Relaxed surfaces of TlPb5Cs6Br18 (P-1)

Miller indices refer to the conventional cell with roughly a = 11.5 Å, b = 14.1 Å, c = 16.4 Å, alpha = 71.2°, beta = 87.4°, gamma = 67.5°. A slab's termination, or an adsorbate's site, needn't be the most stable one. Unless it was free, the lattice is the bulk crystal's, which may come from another functional.

A (010) slab (36 Br, 12 Cs, 10 Pb and 2 Tl atoms), relaxed in r2SCAN+rVV10 with the first 22 atoms held:
60
Lattice="11.5545 0 0 -0.6379 16.372 0 0 0 29.3322" pbc="T T F"
Br 4.596 5.779 12.355
Br 11.146 6.263 12.602
Br 4.457 1.5 12.926
Br 10.912 14.413 12.914
Br 5.382 9.939 13.021
Br 7.791 3.677 13.819
Cs 8.072 7.495 14.176
Cs 2.377 7.736 14.444
Br 1.878 11.391 14.515
Pb 4.995 3.893 14.666
Tl 10.773 3.893 14.666
Tl 4.676 12.079 14.666
Pb 10.454 12.079 14.666
Br 7.475 12.767 14.818
Cs 7.614 0.05 14.888
Cs 1.918 0.291 15.156
Br 2.199 4.109 15.513
Br 3.971 14.219 16.311
Br 5.534 6.285 16.406
Br 9.996 9.745 16.418
Br 10.399 1.523 16.73
Br 5.395 2.007 16.978
Br 11.001 1.75 8.299
Br -0.163 5.787 8.668
Br 10.206 13.694 8.891
Br 5.563 2.645 9.29
Br 1.934 16.01 9.799
Cs 2.165 3.45 10.108
Pb 10.555 16.184 10.289
Cs 8.861 3.692 10.359
Pb 10.854 7.905 10.356
Br 7.86 7.302 10.489
Pb 5.355 0.186 10.562
Br 2.191 8.809 10.81
Pb 5.044 8.108 10.853
Cs 1.419 12.434 10.866
Cs 7.752 12.804 11.214
Br 8.257 0.062 11.271
Br 10.042 10.317 12.302
Br 4.464 13.859 12.402
Br -0.02 1.962 12.476
Br 10.011 5.824 16.857
Br 4.889 10.299 16.93
Br 10.865 13.841 17.03
Br 1.733 7.724 18.062
Cs 1.601 11.354 18.118
Cs 7.934 11.724 18.467
Br 7.161 15.348 18.522
Pb 4.308 16.05 18.479
Br 2.131 0.484 18.843
Pb 4.635 7.6 18.77
Cs 1.13 4.094 18.973
Pb 10.352 7.974 19.044
Pb 10.053 16.253 18.977
Cs 7.826 4.336 19.224
Br 7.419 8.148 19.533
Br 4.428 5.141 20.043
Br 10.701 10.463 20.441
Br 10.153 1.999 20.664
Br 10.544 6.036 21.034

A (01-2) slab (72 Br, 24 Cs, 20 Pb and 4 Tl atoms), relaxed in r2SCAN+rVV10:
120
Lattice="11.5545 0 0 0.2879 35.1693 0 0 0 28.3325" pbc="T T F"
Br 10.983 28.678 8.268
Br 10.748 0.428 8.43
Br 10.862 12.214 8.354
Br 10.878 17.009 8.446
Br 11.083 23.902 8.408
Br 10.891 5.225 8.495
Cs 1.99 14.567 8.883
Cs 2.099 26.405 8.934
Cs 1.875 2.723 9.045
Cs 8.613 26.309 9.193
Cs 8.396 2.845 9.292
Cs 8.518 14.597 9.351
Br 5.095 2.782 10.619
Br 5.177 14.554 10.619
Br 5.309 26.372 10.554
Br 2.529 11.347 10.702
Br 2.576 17.778 10.66
Br 2.632 29.698 10.686
Br 10.482 32.161 10.783
Br 2.655 34.597 10.809
Br 2.571 23.322 11.031
Pb 11.246 29.363 11.023
Pb 11.172 11.586 11.109
Pb 11.244 23.395 11.143
Br 2.381 5.819 11.153
Pb 11.048 5.768 11.226
Br 10.87 8.655 11.185
Pb 11.229 17.535 11.177
Pb 5.507 29.294 11.228
Pb 11.272 34.936 11.153
Pb 5.387 11.559 11.282
Pb 5.42 17.548 11.275
Br 11.097 20.481 11.252
Pb 5.529 35.027 11.314
Tl 5.432 23.393 11.376
Tl 5.248 5.745 11.49
Br 8.345 23.549 11.55
Br 8.16 5.611 11.647
Br 5.696 20.421 11.666
Br 5.611 8.705 11.811
Br 11.428 14.56 11.811
Br 11.408 26.33 11.787
Br 8.117 0.256 11.941
Br 11.144 2.802 11.863
Br 8.274 12.004 11.896
Br 8.374 28.835 11.859
Br 5.898 32.154 11.923
Br 8.322 17.166 11.951
Cs 2.685 20.474 13.682
Cs 2.585 8.758 13.79
Cs 2.855 32.082 13.819
Br 4.804 17.116 13.938
Cs 8.584 20.442 13.885
Br 4.982 28.764 13.899
Br 4.689 0.417 13.972
Cs 8.515 8.839 14.019
Br 4.875 12.025 13.968
Cs 8.777 32.07 14.021
Br 5.005 23.781 14.148
Br 11.688 29.736 14.074
Br 11.513 11.231 14.185
Cs 7.742 2.942 14.311
Br 4.831 5.276 14.259
Cs 8.003 26.174 14.314
Br 11.536 6.248 14.433
Cs 7.935 14.57 14.448
Br 0.16 17.896 14.394
Br 11.644 22.987 14.365
Br 11.83 34.595 14.36
Cs 2.109 2.93 14.514
Cs 2.38 26.255 14.542
Cs 2.279 14.539 14.65
Br 10.621 2.859 16.41
Br 8.197 17.847 16.382
Br 8.244 23.009 16.436
Br 8.402 34.756 16.391
Br 8.145 6.178 16.474
Br 5.11 8.683 16.545
Br 5.091 20.452 16.522
Br 10.907 26.307 16.522
Br 5.374 32.211 16.469
Br 10.823 14.591 16.667
Br 8.359 29.402 16.685
Br 8.173 11.463 16.783
Tl 11.271 29.268 16.843
Tl 11.087 11.619 16.956
Pb 11.277 35.154 17.019
Pb 11.012 5.719 17.105
Br 5.422 14.532 17.081
Pb 11.099 17.465 17.058
Pb 11.131 23.454 17.05
Br 5.649 26.357 17.148
Pb 5.471 29.244 17.107
Pb 5.247 0.076 17.179
Pb 5.275 11.617 17.189
Pb 5.289 17.477 17.155
Pb 5.346 23.426 17.223
Br 2.583 29.194 17.179
Pb 5.273 5.649 17.309
Br 2.393 11.691 17.302
Br 2.309 0.415 17.523
Br 6.037 2.851 17.55
Br 2.332 5.315 17.646
Br 2.436 23.666 17.631
Br 2.388 17.234 17.672
Br 11.341 20.458 17.714
Br 11.424 32.23 17.713
Br 11.21 8.64 17.779
Cs 8.001 20.416 18.982
Cs 8.122 32.168 19.04
Cs 7.905 8.703 19.139
Cs 3.09 32.29 19.288
Cs 2.865 8.608 19.398
Cs 2.974 20.445 19.45
Br 5.628 29.787 19.837
Br 5.436 11.111 19.924
Br 5.641 18.004 19.887
Br 5.771 34.584 19.902
Br 5.657 22.799 19.979
Br 5.536 6.334 20.064

A (01-2) slab (72 Br, 24 Cs, 20 Pb and 4 Tl atoms), relaxed in r2SCAN+rVV10:
120
Lattice="11.5545 0 0 0.2879 35.1693 0 0 0 28.3325" pbc="T T F"
Br 10.984 28.667 8.317
Br 10.758 0.45 8.432
Br 10.881 12.215 8.371
Br 11.04 23.887 8.423
Br 10.865 5.223 8.47
Br 10.894 17.012 8.454
Cs 2.003 14.575 8.884
Cs 2.097 26.361 8.924
Cs 1.893 2.758 9.01
Cs 8.613 26.295 9.25
Cs 8.402 2.858 9.321
Cs 8.538 14.598 9.348
Br 5.1 2.781 10.641
Br 5.197 14.566 10.601
Br 5.303 26.364 10.562
Br 2.549 11.327 10.661
Br 2.588 17.802 10.66
Br 2.641 29.669 10.678
Br 2.676 34.633 10.781
Br 2.584 23.249 10.937
Br 10.637 32.162 10.858
Br 2.411 5.882 11.027
Br 10.83 8.674 11.106
Pb 11.197 11.584 11.123
Pb 11.27 29.328 11.07
Pb 11.08 5.788 11.196
Pb 11.242 17.53 11.188
Br 11.058 20.464 11.25
Pb 11.259 23.378 11.158
Pb 11.305 34.979 11.156
Pb 5.397 11.578 11.271
Pb 5.429 17.553 11.274
Pb 5.5 29.271 11.263
Pb 5.541 35.029 11.315
Tl 5.281 5.756 11.443
Tl 5.445 23.399 11.387
Br 5.732 20.424 11.646
Br 8.202 5.559 11.749
Br 5.665 8.716 11.701
Br 8.369 23.61 11.698
Br 11.45 14.556 11.819
Br 11.45 26.318 11.803
Br 8.135 0.248 11.933
Br 11.204 2.824 11.858
Br 8.294 11.997 11.883
Br 8.332 17.171 11.943
Br 8.38 28.853 11.876
Br 5.896 32.146 11.897
Cs 2.694 20.477 13.631
Cs 2.632 8.73 13.698
Cs 2.827 32.088 13.768
Br 4.802 17.107 13.933
Cs 8.587 20.45 13.901
Br 4.947 28.759 13.932
Br 4.684 0.39 13.974
Cs 8.53 8.798 13.965
Br 4.848 12.022 13.951
Cs 8.796 32.091 13.999
Br 11.711 29.686 14.116
Br 4.808 5.326 14.217
Br 11.573 11.215 14.177
Br 4.946 23.797 14.155
Cs 7.722 2.921 14.334
Br 11.572 6.254 14.401
Cs 7.931 14.563 14.432
Br 0.163 17.905 14.4
Br 11.671 22.99 14.381
Cs 7.988 26.214 14.367
Br 11.835 34.622 14.358
Cs 2.137 2.925 14.564
Cs 2.332 26.283 14.634
Cs 2.271 14.535 14.702
Br 10.623 2.867 16.436
Br 8.187 17.841 16.39
Br 8.225 23.015 16.45
Br 8.383 34.765 16.399
Br 8.138 6.16 16.456
Br 5.069 8.695 16.53
Br 5.069 20.456 16.514
Br 5.315 32.188 16.474
Br 8.149 11.402 16.635
Br 10.854 26.296 16.631
Br 8.316 29.454 16.583
Br 10.786 14.588 16.687
Tl 11.074 11.613 16.945
Tl 11.238 29.257 16.89
Pb 11.266 35.152 17.017
Pb 11.019 5.741 17.069
Br 5.46 14.548 17.083
Pb 5.277 17.482 17.145
Pb 11.09 17.46 17.058
Pb 11.122 23.435 17.061
Pb 5.439 29.224 17.136
Pb 5.214 0.033 17.177
Pb 5.259 11.634 17.175
Pb 5.321 23.428 17.209
Br 5.689 26.338 17.226
Pb 5.248 5.684 17.262
Br 2.553 29.131 17.306
Br 2.38 11.763 17.395
Br 5.882 2.851 17.474
Br 2.288 0.379 17.552
Br 2.323 5.344 17.654
Br 2.376 17.21 17.672
Br 11.322 20.446 17.732
Br 2.415 23.685 17.671
Br 11.419 32.231 17.692
Br 11.216 8.649 17.771
Cs 7.981 20.414 18.984
Cs 8.117 32.154 19.011
Cs 7.905 8.718 19.083
Cs 3.071 32.254 19.322
Cs 2.867 8.651 19.408
Cs 2.961 20.437 19.448
Br 5.479 11.125 19.91
Br 5.625 18 19.879
Br 5.654 29.789 19.862
Br 5.761 34.562 19.901
Br 5.535 6.346 20.016
Br 5.638 22.797 19.962

A (101) slab (72 Br, 24 Cs, 20 Pb and 4 Tl atoms), relaxed in r2SCAN+rVV10 with the first 59 atoms held:
120
Lattice="14.148 0 0 0.8674 19.6586 0 0 0 32.5798" pbc="T T F"
Br 13.044 2.175 12.592
Br 8.573 8.613 12.636
Br 12.635 11.514 12.576
Br 4.043 15.256 12.618
Br 8.185 18.187 12.609
Br 3.016 4.985 12.679
Cs 14.402 14.89 13.601
Cs 9.288 1.561 13.728
Cs 4.785 8.213 13.683
Br 2.794 1.078 14.173
Br 12.053 7.563 14.231
Br 12.368 18.348 14.156
Pb 14.941 19.556 14.235
Pb 4.777 3.14 14.256
Br 7.042 5.324 14.308
Tl 9.548 6.443 14.27
Pb 14.318 9.746 14.283
Pb 5.022 12.989 14.304
Tl 9.981 16.272 14.27
Br 2.153 11.808 14.366
Br 7.595 14.197 14.383
Cs 9.807 11.326 14.812
Cs 14.31 4.673 14.856
Cs 5.56 17.654 14.938
Br 10.522 4.273 15.903
Br 1.931 7.901 15.86
Br 6.051 10.711 15.947
Br 11.777 14.357 15.931
Br 1.771 17.289 15.922
Br 6.46 1.372 15.963
Br 9.022 7.856 16.617
Br 13.448 1.393 16.768
Br 3.493 4.102 16.753
Br 13.152 10.633 16.875
Br 4.509 14.455 16.925
Br 8.781 17.327 16.991
Cs 12.518 17.661 17.754
Cs 7.163 4.593 17.917
Cs 2.697 11.18 17.92
Br 13.788 5.246 18.441
Pb 2.407 6.431 18.432
Br 9.405 11.741 18.387
Br 9.648 1.033 18.525
Pb 11.718 3.139 18.483
Br 5.155 7.595 18.47
Pb 7.289 9.683 18.454
Pb 12.151 12.969 18.483
Pb 2.866 16.254 18.512
Br 5 18.342 18.495
Pb 7.747 19.506 18.534
Br 0.75 14.196 18.579
Cs 2.125 1.685 19.049
Cs 7.458 14.757 19.045
Cs 11.785 8.276 19.211
Br 1.373 8.61 19.975
Br 5.645 11.482 20.041
Br 11.151 15.304 20.091
Br 9.988 4.886 20.197
Br 1.133 18.081 20.349
Br 13.383 1.064 8.728
Br 3.862 4.09 8.721
Br 9.054 7.527 8.703
Br 13.727 10.566 8.737
Br 4.681 14.002 8.808
Br 9.194 17.187 8.779
Br 5.155 18.172 9.893
Cs 7.168 4.769 9.998
Pb 7.584 9.48 10.045
Br 9.589 11.562 10.04
Pb 12.32 12.722 9.954
Pb 3.171 16.027 9.994
Pb 7.85 19.285 10.028
Pb 11.985 3.006 10.071
Br 14.009 5.124 10.069
Pb 2.593 6.164 10.082
Br 0.659 14.367 10.088
Br 9.492 1.374 10.163
Br 5.112 7.783 10.152
Cs 2.696 11.382 10.271
Cs 12.364 17.96 10.295
Cs 2.276 1.537 10.633
Cs 11.979 8.183 10.644
Cs 7.594 14.687 10.789
Br 11.174 14.923 11.718
Br 5.891 2.043 11.817
Br 1.473 18.053 11.794
Br 1.413 8.488 11.946
Br 10.193 5.008 12.014
Br 5.866 11.391 11.973
Br 5.772 2.189 20.326
Br 12.862 1.979 20.786
Br 3.165 5.044 20.871
Br 8.498 8.483 20.859
Br 4.084 14.951 20.879
Br 12.954 11.347 21.045
Br 8.311 17.954 20.956
Cs 4.91 8.042 22.045
Cs 9.304 1.406 22.143
Cs 14.58 14.988 22.179
Cs 4.96 18.147 22.338
Tl 0.445 9.547 22.41
Cs 14.189 4.729 22.561
Br 7.593 14.088 22.582
Br 2.35 1.666 22.678
Pb 9.695 6.134 22.746
Br 2.211 11.539 22.702
Pb 5.167 12.662 22.669
Pb 10.135 16.027 22.711
Br 12.277 8.13 22.828
Pb 4.857 3.012 22.877
Cs 9.743 11.222 22.854
Br 12.066 18.008 22.877
Br 7.083 5.211 22.999
Tl 14.901 19.319 23.278
Br 1.758 7.829 23.941
Br 10.953 4.043 24.039
Br 6.416 10.54 24.02
Br 11.628 14.007 23.96
Br 6.223 0.93 24.058
Br 2.294 17.047 24.285

A (210) slab (72 Br, 24 Cs, 20 Pb and 4 Tl atoms), relaxed in r2SCAN+rVV10 with the first 30 atoms held:
120
Lattice="16.3844 0 0 7.8409 24.8106 0 0 0 28.7267" pbc="T T F"
Br 14.503 14.373 12.018
Br 6.596 6.335 12.167
Br 18.16 10.992 12.2
Cs 16.219 20.962 13.661
Cs 16.429 4.374 13.834
Cs 8.087 12.602 13.955
Cs 3.923 8.375 14.09
Cs 11.982 16.61 14.123
Cs 19.962 24.744 14.06
Br 4.471 13.686 14.22
Br 16.392 7.94 14.349
Br 9.187 8.804 14.337
Br 11.759 12.69 14.308
Br 17.208 17.213 14.31
Br 12.44 21.919 14.28
Br 1.029 0.594 14.419
Br 3.601 4.481 14.389
Br 12.779 5.344 14.377
Br 8.188 16.176 14.447
Br 19.805 20.882 14.416
Br 16.158 24.409 14.507
Cs 8.864 4.909 14.637
Cs 8.646 21.485 14.603
Cs 17.05 13.351 14.666
Cs 4.7 0.683 14.771
Cs 12.743 8.91 14.893
Cs 20.794 17.133 15.066
Br 11.012 2.292 16.527
Br 6.191 6.949 16.56
Br 22.509 23.722 16.708
Br 8.539 0.91 8.295
Br 4.948 4.252 8.513
Br 20.934 20.991 8.546
Br 15.897 0.026 8.593
Cs 15.879 3.699 8.639
Br 12.24 3.779 8.562
Br 7.961 17.585 8.56
Cs 12.119 0.17 8.896
Cs 4.948 0.619 9.039
Cs 20.78 17.163 9
Cs 8.468 4.222 9.435
Cs 7.989 21.025 9.411
Br 14.443 22.477 10.589
Br 6.429 14.442 10.694
Br 18.012 19.028 10.709
Br 2.01 2.612 10.93
Br 10.891 14.891 10.948
Br 10.422 23.255 10.921
Br 14.933 6.176 10.955
Br 10.019 11.2 11.029
Br 2.323 7.061 11.098
Br 18.684 15.046 11.087
Tl 8.338 0.251 11.25
Pb 4.296 4.58 11.228
Br 10.525 6.722 11.156
Pb 8.23 16.763 11.228
Pb 0.194 0.229 11.343
Pb 12.424 4.466 11.334
Pb 20.387 20.814 11.317
Br 18.498 22.947 11.353
Br 13.828 10.573 11.461
Pb 16.449 8.661 11.62
Pb 4.172 12.785 11.605
Pb 16.395 16.828 11.644
Pb 12.281 20.976 11.616
Pb 8.392 8.679 11.667
Tl 12.262 12.713 11.672
Br 14.296 2.082 11.759
Br 6.091 2.449 11.921
Br 5.974 18.442 11.937
Br 10.348 2.587 12.125
Br 5.996 10.436 12.078
Br 14.042 18.618 12.086
Br 9.836 19.146 12.093
Br 22.61 22.759 12.095
Br 6.792 2.848 16.648
Br 18.824 10.697 16.601
Br 14.402 15.336 16.632
Br 10.793 18.949 16.634
Br 6.587 19.477 16.641
Br 6.697 10.836 16.805
Br 14.654 19.653 16.79
Br 14.876 11.202 16.968
Pb 8.616 0.499 17.122
Tl 0.525 0.572 17.055
Pb 4.395 4.605 17.06
Pb 12.723 4.624 17.107
Pb 8.347 17.119 17.111
Pb 20.617 21.267 17.083
Br 15.344 2.712 17.265
Pb 16.748 8.819 17.393
Pb 12.593 13.056 17.384
Br 18.515 15.148 17.373
Pb 16.626 17.281 17.41
Pb 8.491 8.704 17.499
Tl 4.449 13.034 17.477
Pb 12.398 21.332 17.499
Br 10.465 6.224 17.629
Br 2.263 6.562 17.571
Br 18.329 23.049 17.639
Br 2.769 2.084 17.698
Br 14.239 7.108 17.772
Br 10.777 10.673 17.797
Br 10.206 14.84 17.806
Br 9.737 23.205 17.779
Br 19.001 19.067 18.018
Br 14.199 23.653 18.033
Br 6.186 15.618 18.137
Cs 4.32 9.062 19.292
Cs 12.639 17.07 19.316
Cs 7.84 12.665 19.688
Cs 16.233 20.932 19.727
Cs 17.053 13.114 19.831
Cs 13.293 9.585 20.088
Br 13.275 13.259 20.134
Br 7.84 9.032 20.213
Br 16.932 9.505 20.164
Br 16.079 17.104 20.18
Br 12.667 20.51 20.166
Br 4.248 12.374 20.432

A (11-1) slab (72 Br, 24 Cs, 20 Pb and 4 Tl atoms), relaxed in r2SCAN+rVV10 with the first 48 atoms held:
120
Lattice="14.5212 0 0 -0.3992 20.4092 0 0 0 31.4022" pbc="T T F"
Br 9.455 11.853 13.105
Br -0.085 5.123 13.15
Br 4.516 18.615 13.178
Cs 12.101 18.144 13.358
Cs 2.52 11.417 13.519
Cs 7.473 4.654 13.644
Pb 7.273 0.004 13.695
Pb 12.035 3.433 13.689
Pb 2.278 6.854 13.721
Pb 7.073 10.208 13.695
Pb 11.868 13.562 13.669
Cs 6.673 15.762 13.746
Pb 2.111 16.983 13.701
Cs 11.627 9 13.871
Cs 2.045 2.272 14.032
Br 9.631 1.801 14.212
Br -0.29 15.293 14.24
Br 4.692 8.563 14.285
Br 5.412 1.811 15.057
Br 10.949 5.736 15.234
Br 0.439 8.701 15.206
Br 9.966 15.363 15.17
Br 0.876 19.284 15.173
Br 5.867 12.516 15.304
Br 13.248 2.347 16.098
Br 2.881 5.388 16.105
Br 8.442 9.077 16.11
Br 12.516 11.962 16.206
Br 3.517 15.728 16.184
Br 7.42 18.826 16.19
Br 11.538 18.68 16.976
Br 2.367 12.074 17.177
Br 7.413 5.136 17.262
Cs 9.16 12.388 17.447
Cs 4.068 19.307 17.381
Cs 14.146 5.59 17.496
Tl 4.79 3.406 17.649
Tl 4.591 13.611 17.649
Pb 9.308 16.989 17.577
Pb 14.048 20.392 17.6
Pb 9.654 6.83 17.698
Pb -0.127 10.233 17.721
Cs 9.955 1.223 17.802
Cs 5.113 7.915 17.917
Cs 0.022 14.834 17.851
Br 2.168 1.677 18.036
Br 6.815 15.148 18.121
Br 12.165 8.542 18.322
Br 7.55 9.147 8.037
Br 12.593 12.427 8.297
Br 3.14 15.905 8.321
Br 7.853 18.678 8.433
Br 13.141 2.314 8.45
Br 2.898 5.558 8.572
Tl 9.275 7.07 9.192
Br 11.6 18.394 9.436
Br 2.318 12.04 9.475
Pb 14.106 10.443 9.605
Cs 9.315 11.665 9.592
Pb 4.479 13.805 9.625
Pb 14.384 0.2 9.725
Br 6.956 5.051 9.725
Cs 13.939 5.665 9.729
Cs 4.275 18.999 9.698
Pb 4.529 3.65 9.755
Cs 0.061 14.88 9.954
Tl 9.306 17.106 10.005
Cs 9.993 1.326 10.122
Br 7.511 15.12 10.065
Cs 4.959 8.137 10.18
Br 11.87 8.812 10.207
Br 2.308 1.425 10.372
Br 6.572 1.361 11.191
Br 11.094 15.182 11.215
Br 10.732 4.601 11.346
Br 1.447 8.515 11.283
Br 0.845 18.073 11.346
Br 5.786 11.526 11.372
Br 8.251 8.106 12.116
Br 13.736 11.803 12.108
Br 3.479 14.738 12.127
Br 13.265 0.982 12.176
Br 4.066 4.778 12.312
Br 8.756 18.395 12.324
Br 5.802 11.369 19.028
Br 0.968 18.087 19.086
Br 6.636 1.275 19.2
Br 10.938 4.461 19.153
Br 1.701 8.327 19.192
Br 11.173 15.123 19.191
Br 3.441 14.644 19.905
Br 13.239 1.189 20.003
Br 13.558 11.83 20.041
Br 8.75 18.482 20.018
Br 8.305 8.094 20.056
Br 3.902 5.113 20.201
Br 4.682 18.423 20.912
Cs 7.392 4.631 21.106
Br 14.404 5.157 21.129
Br 9.337 12.145 21.107
Cs 12.147 18.327 21.244
Cs 2.396 11.509 21.339
Cs 2.161 2.158 21.51
Pb 6.822 10.539 21.593
Cs 7.042 15.515 21.628
Pb 2.065 17.238 21.566
Pb 7.137 0.112 21.674
Pb 11.853 3.652 21.697
Pb 2.078 7.056 21.724
Pb 11.71 13.878 21.697
Br -0.236 15.333 21.701
Br 9.621 1.727 21.758
Br 4.623 8.669 21.841
Cs 11.603 8.926 21.754
Br 5.505 2.017 22.892
Br 10.423 5.717 22.899
Br 5.479 12.579 22.949
Br 0.814 19.321 22.864
Br 0.425 9.03 22.977
Br 10.299 15.841 23.096

A (-212) slab (108 Br, 36 Cs, 30 Pb and 6 Tl atoms), relaxed in r2SCAN+rVV10 with the first 62 atoms held:
180
Lattice="20.4131 0 0 0.2773 27.8269 0 0 0 28.4197" pbc="T T F"
Br 5.685 25.19 11.758
Br 8.864 14.912 12.316
Br 2.073 0.085 12.428
Br 8.679 1.222 12.434
Br 14.953 3.594 12.433
Br 8.884 9.489 12.351
Br 15.648 10.455 12.449
Br 15.726 18.68 12.429
Br 2.174 19.81 12.441
Br 8.298 22.267 12.379
Br 1.777 6.007 12.535
Br 1.381 12.988 12.509
Br 15.707 24.668 12.55
Br 2.02 23.898 13.345
Br 8.472 5.293 13.422
Br 15.6 14.699 13.44
Cs 11.571 3.058 13.741
Cs 18.544 12.213 13.854
Cs 5.068 21.392 13.935
Cs 14.992 7.145 14
Br 4.814 14.891 13.96
Cs 1.589 16.586 14.049
Br 18.559 5.799 14.095
Br 11.787 24.263 14.096
Cs 8.491 25.813 14.064
Pb 6.994 2.961 14.179
Pb 17.277 2.961 14.216
Tl 0.284 7.588 14.21
Tl 10.491 7.588 14.21
Pb 3.704 12.215 14.204
Pb 13.987 12.214 14.241
Pb 7.201 16.774 14.158
Pb 17.365 16.955 14.221
Pb 0.423 21.501 14.21
Pb 10.629 21.501 14.21
Pb 3.894 26.048 14.199
Br 2.422 9.376 14.324
Br 9.472 18.739 14.324
Pb 14.058 26.228 14.261
Cs 5.989 8.031 14.42
Cs 12.768 17.19 14.356
Cs 19.669 26.417 14.371
Br 16.167 0.284 14.46
Cs 16.19 21.61 14.485
Cs 2.437 2.962 14.566
Cs 9.41 12.117 14.678
Br 5.381 0.476 14.98
Br 12.509 9.882 14.997
Br 19.239 19.105 15.075
Br 19.6 2.188 15.911
Br 19.204 9.168 15.884
Br 5.551 18.335 15.869
Br 5.333 4.721 15.97
Br 6.028 11.582 15.987
Br 12.302 13.953 15.986
Br 18.908 15.09 15.991
Br 12.96 20.736 16.04
Br 19.085 23.193 15.979
Br 5.532 24.323 15.991
Br 12.117 0.263 16.104
Br 12.097 5.686 16.068
Br 15.573 17.812 16.661
Br 8.24 22.098 8.318
Br 8.006 1.747 8.524
Br 14.974 10.822 8.548
Br 1.354 20.097 8.525
Br 14.998 25.712 8.54
Br 9.262 8.18 8.591
Br 8.548 16.234 8.6
Br 1.483 6.992 8.663
Br 2.541 12.804 8.726
Br 16.046 17.285 8.65
Br 2.561 26.524 8.69
Br 16.367 3.367 8.796
Br 8.582 12.256 9.155
Br 1.963 2.961 9.38
Br 15.525 21.37 9.473
Tl 17.15 24.015 9.592
Pb 10.302 14.511 9.947
Cs 1.312 23.424 9.912
Pb 10.092 0.599 10.001
Br 11.529 3.03 9.96
Pb 14.212 4.785 9.956
Cs 8.414 5.036 9.961
Pb 7.377 9.735 9.99
Cs 15.079 14.153 10.014
Pb 14.196 18.927 9.981
Pb 3.536 19.173 10.038
Pb 0.462 0.361 10.053
Cs 4.994 0.594 10.054
Pb 3.301 5.418 10.117
Pb 17.073 9.874 10.058
Pb 0.603 14.226 10.067
Cs 18.674 19.213 10.134
Br 9.051 25.487 10.143
Br 18.431 12.487 10.17
Br 4.798 22.028 10.159
Tl 7.174 23.489 10.224
Cs 19.172 5.18 10.298
Cs 5.732 14.553 10.277
Cs 12.06 9.561 10.374
Br 16 7.047 10.453
Br 2.539 16.422 10.462
Cs 12.716 23.99 10.481
Cs 2.446 9.773 10.63
Cs 9.274 19.051 10.573
Cs 15.921 0.329 10.715
Br 5.472 7.435 10.727
Br 12.252 16.662 10.799
Br 19.372 26.068 10.795
Br 12.23 6.327 11.807
Br 5.998 18.27 11.793
Br 12.163 12.742 11.947
Br 12.287 20.637 11.934
Br 19.061 2.032 12.05
Br 5.08 3.577 11.965
Br 5.41 11.334 11.962
Br 18.941 22.16 12.037
Br 12.736 27.56 11.961
Br 19.6 8.914 12.073
Br 19.039 16.119 12.053
Br 1.381 6.261 16.347
Br 1.92 13.144 16.37
Br 2.318 20.843 16.382
Br 2.22 26.884 16.366
Br 8.818 2.434 16.473
Br 15.572 3.841 16.457
Br 15.901 11.599 16.455
Br 8.522 15.442 16.458
Br 8.971 22.365 16.486
Br 8.751 8.848 16.612
Br 15.26 24.733 16.626
Br 1.886 16.935 17.625
Br 9.007 26.34 17.62
Br 15.509 7.741 17.693
Cs 5.06 14.847 17.705
Cs 18.535 5.402 17.79
Cs 11.985 23.951 17.847
Cs 8.543 19.012 17.938
Cs 8.921 5.615 18.046
Br 4.981 8.129 17.967
Br 18.719 26.581 17.957
Cs 15.249 0.622 18.142
Cs 1.809 9.995 18.122
Br 2.55 2.689 18.249
Tl 14.085 19.513 18.196
Pb 17.68 9.757 18.303
Br 12.207 17.516 18.277
Br 16.461 20.974 18.261
Cs 2.584 23.79 18.285
Pb 20.378 0.949 18.352
Cs 5.902 1.022 18.406
Pb 3.908 5.302 18.361
Pb 13.604 5.44 18.43
Pb 10.889 14.576 18.419
Cs 15.988 14.581 18.365
Pb 20.519 14.814 18.367
Pb 17.722 23.829 18.381
Pb 7.062 24.075 18.439
Pb 10.679 0.664 18.473
Cs 12.567 10.14 18.459
Pb 6.769 10.391 18.464
Br 9.452 12.146 18.46
Cs 19.947 19.578 18.508
Tl 4.108 18.987 18.827
Br 5.733 21.632 18.947
Br 19.018 12.214 19.04
Br 12.4 2.92 19.265
Br 4.614 11.808 19.623
Br 18.441 2.371 19.694
Br 18.698 16.478 19.729
Br 11.719 6.995 19.829
Br 19.499 8.183 19.757
Br 5.212 25.717 19.769
Br 12.71 26.768 19.82
Br 6.007 4.353 19.871
Br 12.975 13.429 19.895
Br 6.26 17.29 19.879
Br 19.905 22.905 19.895
Br 13.018 20.904 20.101

A (011) slab (36 Br, 12 Cs, 10 Pb and 2 Tl atoms), relaxed in r2SCAN+rVV10 with the first 30 atoms held:
60
Lattice="11.5545 0 0 4.6764 17.3031 0 0 0 25.8886" pbc="T T F"
Br 6.172 3.076 10.851
Br 2.339 5.274 10.864
Br 11.504 8.939 10.914
Br 13.106 16.705 10.913
Br 7.849 10.998 10.964
Br 5.463 14.47 10.979
Pb 5.633 0.16 11.349
Tl 11.41 0.16 11.349
Pb 5.227 5.865 11.29
Pb 10.989 5.943 11.339
Pb 4.954 11.679 11.36
Pb 10.716 11.757 11.409
Br 10.48 3.152 11.72
Br 8.094 6.624 11.735
Br 2.837 0.917 11.786
Br 4.439 8.684 11.785
Br 13.604 12.348 11.835
Br 9.771 14.546 11.848
Br 4.854 5.395 14.088
Cs 1.82 3.281 14.231
Cs 8.009 3.566 14.23
Cs 7.4 9.111 14.248
Cs 13.451 9.372 14.244
Br 6.033 0.498 14.313
Br 11.383 6.359 14.267
Br 5.309 12.123 14.317
Cs 12.928 14.939 14.256
Cs 7.233 15.299 14.271
Br 10.356 11.353 14.509
Br 15.714 17.286 14.487
Br 0.093 0.117 8.168
Br 5.433 6.253 8.364
Br 9.998 17.27 8.444
Br 10.683 5.672 8.452
Br 4.708 11.363 8.467
Cs 8.839 2.351 8.639
Br 10.985 12.185 8.611
Cs 2.786 2.531 8.651
Cs 2.591 8.377 8.688
Cs 8.306 8.402 8.654
Cs 8.002 14.292 8.66
Cs 14.126 14.299 8.659
Br 8.085 6.469 16.498
Br 4.55 8.794 16.538
Br 13.583 12.254 16.532
Br 2.737 0.789 16.651
Br 10.572 3.242 16.749
Pb 5.079 5.953 16.88
Pb 10.951 6.024 17.038
Pb 5.618 0.379 17.105
Pb 4.731 11.89 17.067
Pb 11.273 0.19 17.235
Tl 10.281 11.488 17.168
Br 2.293 5.313 17.311
Br 6.177 3.066 17.426
Br 5.368 14.72 17.413
Br 13.155 16.765 17.468
Br 7.786 10.746 17.641
Br 10.288 14.039 17.55
Br 11.551 9.328 17.869
